Relaxed structures: P-3m1 HfTe2(0001) on Fm-3m NaCl(100)

6 cells of HfTe2(0001) on 5 of NaCl(100), with [11-20] along [011]; the film is strained by −1.0% and −4.7% in the plane and +2.3% along its normal. The learned potential PET-MAD placed the film on the substrate, for up to three pairs of terminations. DFT then relaxed up to 6 Å on each side of the interface, with the rest of the substrate held and the rest of the film rigid, and the same atoms of each slab alone.

The interface (35 Cl, 12 Hf, 35 Na and 24 Te atoms), relaxed in r2SCAN+rVV10:
106
Lattice="3.9255 0 0 0 19.6273 0 0 0 44.8" pbc="T T F"
Cl 1.966 1.96 7.056
Cl 1.966 5.886 7.056
Cl 1.966 9.811 7.056
Cl 1.966 13.737 7.056
Cl 1.966 17.662 7.056
Na 0.003 -0.001 7.162
Na 0.003 3.924 7.162
Na 0.003 7.85 7.162
Na 0.003 11.775 7.162
Na 0.003 15.701 7.162
Cl 0.003 -0.001 9.901
Na 1.974 1.968 9.869
Cl 0.003 3.925 9.901
Na 1.974 5.893 9.869
Cl 0.003 7.85 9.901
Na 1.974 9.819 9.869
Cl 0.003 11.776 9.901
Na 1.974 13.744 9.869
Cl 0.003 15.701 9.901
Na 1.974 17.669 9.869
Na 0 0 12.668
Cl 1.963 1.963 12.668
Na 0 3.925 12.668
Cl 1.963 5.888 12.668
Na 0 7.851 12.668
Cl 1.963 9.814 12.668
Na 0 11.776 12.668
Cl 1.963 13.739 12.668
Na 0 15.702 12.668
Cl 1.963 17.665 12.668
Cl 0 0 15.443
Na 1.963 1.963 15.443
Cl 0 3.925 15.443
Na 1.963 5.888 15.443
Cl 0 7.851 15.443
Na 1.963 9.814 15.443
Cl 0 11.776 15.443
Na 1.963 13.739 15.443
Cl 0 15.702 15.443
Na 1.963 17.665 15.443
Na 0 0 18.219
Cl 1.963 1.963 18.219
Na 0 3.925 18.219
Cl 1.963 5.888 18.219
Na 0 7.851 18.219
Cl 1.963 9.814 18.219
Na 0 11.776 18.219
Cl 1.963 13.739 18.219
Na 0 15.702 18.219
Cl 1.963 17.665 18.219
Cl 0.002 0 20.978
Na 1.964 1.96 21.002
Cl 0.003 3.927 20.997
Na 1.966 5.886 21.021
Cl 0.004 7.846 20.99
Na 1.967 9.818 20.989
Cl 0.003 11.79 20.991
Na 1.966 13.747 21.024
Cl 0.003 15.702 20.998
Na 1.965 17.667 21.006
Na 0.005 3.912 23.749
Na 0.006 7.845 23.739
Cl 1.964 9.823 23.741
Na 0.004 11.796 23.741
Na 0.003 19.625 23.722
Cl 1.965 1.942 23.779
Cl 1.971 5.878 23.834
Cl 1.971 13.758 23.845
Na 0.006 15.718 23.753
Cl 1.966 17.681 23.783
Te 2.045 3.189 27.244
Te 2.046 16.204 27.212
Te 0.083 19.515 27.186
Te 0.081 6.436 27.297
Te 2.046 9.667 27.333
Te 0.082 12.916 27.26
Hf 0.083 2.093 29.01
Hf 0.084 15.151 29.015
Hf 2.046 18.431 28.979
Hf 2.044 5.365 29.09
Hf 0.083 8.626 29.13
Hf 2.045 11.886 29.091
Te 2.045 1.003 30.789
Te 2.046 14.125 30.837
Te 0.083 17.384 30.781
Te 0.082 4.264 30.856
Te 2.045 7.545 30.914
Te 0.083 10.847 30.9
Te 2.046 3.228 34.124
Te 0.083 6.5 34.124
Te 2.046 9.771 34.124
Te 0.083 13.042 34.124
Te 2.046 16.313 34.124
Te 0.083 19.585 34.124
Hf 0.083 2.154 35.922
Hf 2.045 5.426 35.922
Hf 0.083 8.697 35.922
Hf 2.045 11.968 35.922
Hf 0.083 15.239 35.922
Hf 2.045 18.51 35.922
Te 2.045 1.095 37.72
Te 0.082 4.367 37.72
Te 2.045 7.638 37.72
Te 0.082 10.909 37.72
Te 2.045 14.18 37.72
Te 0.082 17.451 37.72

The strained slab of P-3m1 HfTe2(0001) alone (12 Hf and 24 Te atoms), relaxed in r2SCAN+rVV10:
36
Lattice="3.9255 0 0 0 19.6273 0 0 0 24" pbc="T T F"
Te 2.048 3.142 6.741
Te 0.084 6.415 6.741
Te 2.047 9.686 6.74
Te 0.084 12.958 6.741
Te 2.048 16.229 6.741
Te 0.084 19.499 6.741
Hf 0.09 2.075 8.541
Hf 2.049 5.346 8.541
Hf 0.087 8.617 8.541
Hf 2.05 11.889 8.541
Hf 0.087 15.16 8.542
Hf 2.049 18.431 8.541
Te 2.047 1.013 10.34
Te 0.084 4.284 10.341
Te 2.046 7.556 10.341
Te 0.085 10.827 10.341
Te 2.048 14.098 10.341
Te 0.084 17.369 10.341
Te 2.05 3.233 13.663
Te 0.088 6.504 13.663
Te 2.05 9.776 13.663
Te 0.088 13.047 13.663
Te 2.05 16.318 13.663
Te 0.088 19.589 13.663
Hf 0.087 2.159 15.461
Hf 2.05 5.43 15.461
Hf 0.087 8.701 15.461
Hf 2.05 11.973 15.461
Hf 0.087 15.244 15.461
Hf 2.05 18.515 15.461
Te 2.049 1.1 17.26
Te 0.087 4.371 17.26
Te 2.049 7.642 17.26
Te 0.087 10.914 17.26
Te 2.049 14.185 17.26
Te 0.087 17.456 17.26
